Relaxed surfaces of Ba2ZnO3 (C2/c)

Miller indices refer to the conventional cell with roughly a = 5.8 Å, b = 11.4 Å, c = 12.6 Å, beta = 93.6°. A slab's termination, or an adsorbate's site, needn't be the most stable one. Unless it was free, the lattice is the bulk crystal's, which may come from another functional.

A (10-1) slab (32 Ba, 48 O and 16 Zn atoms), relaxed in r2SCAN:
96
Lattice="11.3744 0 0 0 13.5697 0 0 0 25.4748" pbc="T T F"
Ba 8.075 3.371 8.244
Ba 8.986 10.156 8.244
Zn 0.084 3.326 8.29
Zn 5.603 10.111 8.29
O 1.901 3.72 8.429
Ba 4.435 4.249 8.41
O 3.786 10.505 8.429
Ba 1.252 11.034 8.41
O 5.903 1.903 8.515
O 11.158 8.688 8.515
O 10.276 4.833 8.609
O 6.786 11.618 8.609
O 10.369 1.815 8.721
O 6.693 8.6 8.721
Ba 1.186 6.339 8.76
Ba 4.501 13.123 8.76
O 6.824 5.375 9.108
O 10.238 12.16 9.108
O 3.779 6.613 9.306
O 1.908 13.398 9.306
Zn 11.354 0.224 9.43
Zn 5.707 7.009 9.43
Ba 8.095 0.058 9.574
Ba 8.967 6.843 9.574
Zn 5.752 2.148 10.465
Zn 11.31 8.932 10.465
Ba 2.261 2.247 10.598
Ba 3.427 9.032 10.598
O 7.633 2.43 10.998
O 4.527 3.625 11.003
O 9.428 9.215 10.998
O 1.161 10.41 11.003
O 4.713 0.591 11.176
Ba 10.166 3.15 11.179
O 0.974 7.376 11.176
Ba 6.896 9.935 11.179
O 11.209 0.595 11.421
O 5.852 7.38 11.421
O 1.093 4.352 11.727
O 4.594 11.136 11.727
Ba 6.806 4.894 11.88
O 9.375 5.694 11.902
Ba 10.256 11.679 11.88
O 7.687 12.479 11.902
Ba 3.29 5.797 11.963
Ba 2.397 12.582 11.963
Zn 11.335 5.945 12.125
Zn 5.726 12.729 12.125
Zn 0.039 0.996 13.349
Zn 5.648 7.781 13.349
Ba 8.085 1.143 13.512
Ba 8.977 7.928 13.512
O 2 1.246 13.572
Ba 4.569 2.046 13.594
O 3.687 8.031 13.572
Ba 1.119 8.831 13.594
O 10.282 2.589 13.748
O 6.78 9.374 13.748
O 0.165 6.345 14.054
O 5.522 13.13 14.054
Ba 1.209 3.79 14.296
O 6.661 6.349 14.299
Ba 4.479 10.575 14.296
O 10.401 13.134 14.299
O 6.848 3.316 14.471
O 3.741 4.51 14.477
O 10.214 10.1 14.471
O 1.946 11.295 14.477
Ba 9.114 4.693 14.877
Ba 7.948 11.478 14.877
Zn 5.623 4.793 15.009
Zn 0.065 11.578 15.009
Ba 2.408 0.098 15.901
Ba 3.28 6.882 15.901
Zn 0.02 6.716 16.045
Zn 5.667 13.501 16.045
O 7.595 0.328 16.168
O 9.466 7.112 16.168
O 4.551 1.565 16.367
O 1.136 8.35 16.367
Ba 10.188 0.602 16.715
Ba 6.874 7.387 16.715
O 1.006 5.125 16.754
O 4.681 11.91 16.754
O 1.099 2.107 16.866
O 4.588 8.892 16.866
O 9.473 3.22 17.046
O 5.471 5.037 16.96
O 7.589 10.005 17.046
O 0.216 11.822 16.96
Ba 6.939 2.691 17.065
Ba 10.122 9.476 17.065
Ba 3.299 3.569 17.231
Zn 11.29 3.614 17.185
Ba 2.388 10.354 17.231
Zn 5.772 10.399 17.185

A (010) slab (16 Ba, 24 O and 8 Zn atoms), relaxed in r2SCAN:
48
Lattice="5.8492 0 0 0.7227 12.564 0 0 0 26.1523" pbc="T T F"
Ba 1.547 1.871 8.021
Ba 4.663 4.411 8.021
O 4.028 1.716 8.29
O 2.183 4.566 8.29
Ba 1.842 7.243 8.98
Ba 5.091 11.603 8.98
O 4.949 6.62 9.146
O 1.984 12.226 9.146
O 3.467 9.423 9.347
O 0.181 3.141 10.069
Zn 4.384 2.035 10.21
Zn 1.827 4.247 10.21
Zn 4.777 8.292 10.195
Zn 2.156 10.554 10.195
O 0.542 9.423 10.328
O 4.479 0.379 11.266
O 3.105 3.141 11.277
O 1.731 5.903 11.266
Ba 1.477 0.922 11.453
Ba 4.734 5.36 11.453
O 4.475 7.928 12.182
O 2.458 10.918 12.182
Ba 1.856 8.225 12.511
Ba 5.077 10.621 12.511
Ba 4.419 1.943 13.642
Ba 1.791 4.339 13.642
O 1.189 1.646 13.97
O 5.022 4.636 13.97
Ba 4.763 7.204 14.7
Ba 2.171 11.642 14.7
O 1.916 6.661 14.886
O 0.542 9.423 14.876
O 5.017 12.185 14.886
O 3.105 3.141 15.825
Zn 1.821 8.317 15.943
Zn 5.113 10.529 15.943
Zn 1.491 2.01 15.957
Zn 4.72 4.272 15.957
O 3.467 9.423 16.083
O 0.181 3.141 16.805
O 1.663 0.338 17.006
O 4.547 5.944 17.006
Ba 4.406 0.961 17.172
Ba 1.805 5.321 17.172
O 1.465 7.998 17.862
O 5.469 10.848 17.862
Ba 4.833 8.153 18.131
Ba 2.1 10.693 18.131

A (11-1) slab (24 Ba, 36 O and 12 Zn atoms), relaxed in r2SCAN:
72
Lattice="6.3951 0 0 -2.3445 13.3656 0 0 0 29.5763" pbc="T T F"
Ba 1.871 4.623 7.899
Zn 5.612 2.223 8.206
O 4.28 3.554 8.193
O 4.851 0.496 8.34
Ba 1.537 11.555 8.397
O 3.428 6.498 8.603
Ba -1.197 8.273 8.778
O 3.975 10.684 8.768
O 0.92 2.454 9.053
Zn 4.701 5.151 9.261
O 0.122 5.786 9.561
Ba -1.899 13.053 9.711
O 1.333 9.483 10.034
Ba 3.313 1.916 10.217
Zn 3.196 10.008 10.461
O 0.558 12.627 10.594
Ba 2.082 6.995 10.782
O 3.949 4.594 11.072
O 4.315 8.531 11.164
Ba 0.063 3.483 11.431
O 3.606 11.506 11.725
O 5.353 1.118 11.878
Ba -0.184 10.328 11.899
Zn 2.043 12.754 11.88
Ba -1.146 6.568 12.7
O 2.115 2.387 12.803
Zn 3.083 4.123 12.767
O 1.527 5.374 13.009
Ba 0.96 0.05 13.349
O 0.776 8.355 13.382
O 1.221 12.289 13.608
Ba 2.901 9.978 13.823
O 4.644 4.172 14.023
Zn 1.893 6.937 14.186
Ba 4.08 1.53 14.432
O 3.746 7.526 14.599
O -1.325 11.162 14.977
Ba 0.686 3.793 15.145
Zn 0.528 11.752 15.39
O 0.121 1.151 15.553
Ba -0.48 8.711 15.754
O 1.2 6.4 15.968
Ba 3.806 5.273 16.227
O 1.645 10.333 16.195
O 0.894 13.315 16.567
Zn 1.683 1.2 16.809
O 2.65 2.936 16.774
Ba 3.567 12.121 16.876
O -0.587 4.205 17.698
Zn 0.378 5.934 17.696
Ba 2.605 8.361 17.677
O -1.185 7.182 17.851
Ba 4.702 1.839 18.145
O 4.501 10.158 18.413
O 0.816 0.729 18.505
Ba 0.339 11.694 18.794
O 1.863 6.061 18.982
Zn -0.775 8.681 19.116
Ba 1.452 3.407 19.359
O 1.088 9.205 19.543
Ba 4.32 5.636 19.865
O 2.299 12.903 20.015
Zn 0.064 0.172 20.315
O 3.846 2.869 20.524
O 4.841 8.004 20.808
Ba 3.618 10.415 20.798
O -1.008 12.191 20.973
O -0.086 4.827 21.236
Ba 0.884 7.133 21.179
O 0.486 1.769 21.383
Zn 5.549 3.1 21.37
Ba 2.894 0.7 21.678

A (100) slab (32 Ba, 48 O and 16 Zn atoms), relaxed in r2SCAN:
96
Lattice="11.3744 0 0 0 12.5848 0 0 0 27.4791" pbc="T T F"
O 4.508 3.15 8.106
O 11.095 9.101 8.229
Ba 2.504 2.005 9.087
Ba 1.194 7.45 9.15
Zn 5.703 2.161 9.186
Ba 4.399 5.271 9.253
O 3.663 8.161 9.304
Ba 9.004 8.38 9.318
O 7.631 1.78 9.352
Zn 11.33 10.593 9.36
O 1.052 12.235 9.372
Ba 10.154 0.926 9.453
O 10.196 6.004 9.54
O 6.727 6.774 9.476
Zn 5.499 8.189 9.541
Ba 3.216 10.821 9.548
Ba 6.881 11.886 9.474
O 4.575 0.475 9.646
Ba 7.99 4.495 9.591
Zn 0.012 4.553 9.715
O 1.862 4.615 9.685
O 9.42 11.122 9.905
O 6.044 9.673 10.626
O 10.351 3.253 10.674
O 5.585 3.375 10.848
O 1.125 9.628 10.873
O 1.965 1.931 11.885
O 9.451 8.246 11.986
Zn 0.053 2.318 12.126
Zn 0.003 8.627 12.15
O 6.811 12.393 12.119
Ba 4.501 1.222 12.201
Ba 7.993 2.155 12.227
Ba 3.296 8.421 12.19
O 10.245 0.738 12.329
Ba 2.37 4.61 12.346
O 4.564 6.131 12.291
Ba 6.912 7.466 12.302
Zn 5.685 10.764 12.302
Ba 1.151 11.898 12.309
Zn 5.709 4.521 12.398
Ba 10.202 5.667 12.391
O 1.129 6.981 12.414
Ba 9.024 10.907 12.423
O 7.665 4.874 12.532
O 3.763 11.118 12.48
O 11.341 3.5 13.685
O 6.68 9.757 13.678
O 4.695 3.5 13.801
O 0.033 9.756 13.794
O 3.709 8.382 14.947
O 7.612 2.138 14.999
Ba 2.351 2.349 15.057
O 10.246 6.275 15.065
Ba 1.172 7.59 15.088
Ba 9.005 8.646 15.134
Zn 5.666 8.736 15.081
O 1.129 12.519 15.15
Ba 10.223 1.359 15.171
Zn 5.689 2.492 15.177
Ba 4.463 5.79 15.177
O 6.81 7.126 15.188
Zn 11.371 4.63 15.33
Ba 8.078 4.835 15.289
Ba 3.381 11.102 15.252
Ba 6.873 12.034 15.278
O 4.564 0.864 15.36
Zn 11.322 10.938 15.353
O 1.924 5.011 15.493
O 9.409 11.325 15.594
O 10.25 3.629 16.606
O 5.789 9.881 16.631
O 1.024 10.004 16.805
O 5.33 3.583 16.853
O 1.955 2.134 17.574
O 6.799 0.197 17.833
O 9.512 8.642 17.794
Zn 11.363 8.703 17.764
Ba 8.159 2.436 17.931
Zn 5.876 5.068 17.938
O 1.179 7.252 17.939
Ba 3.385 8.762 17.888
Ba 4.493 1.371 18.005
O 4.647 6.482 18.003
Ba 1.22 12.33 18.026
O 10.322 1.022 18.108
Zn 0.044 2.663 18.119
O 3.743 11.477 18.127
Ba 2.371 4.876 18.161
O 7.711 5.095 18.175
Ba 6.975 7.986 18.226
Ba 10.181 5.807 18.33
Zn 5.671 11.096 18.293
Ba 8.871 11.252 18.392
O 0.28 4.156 19.25
O 6.866 10.107 19.374
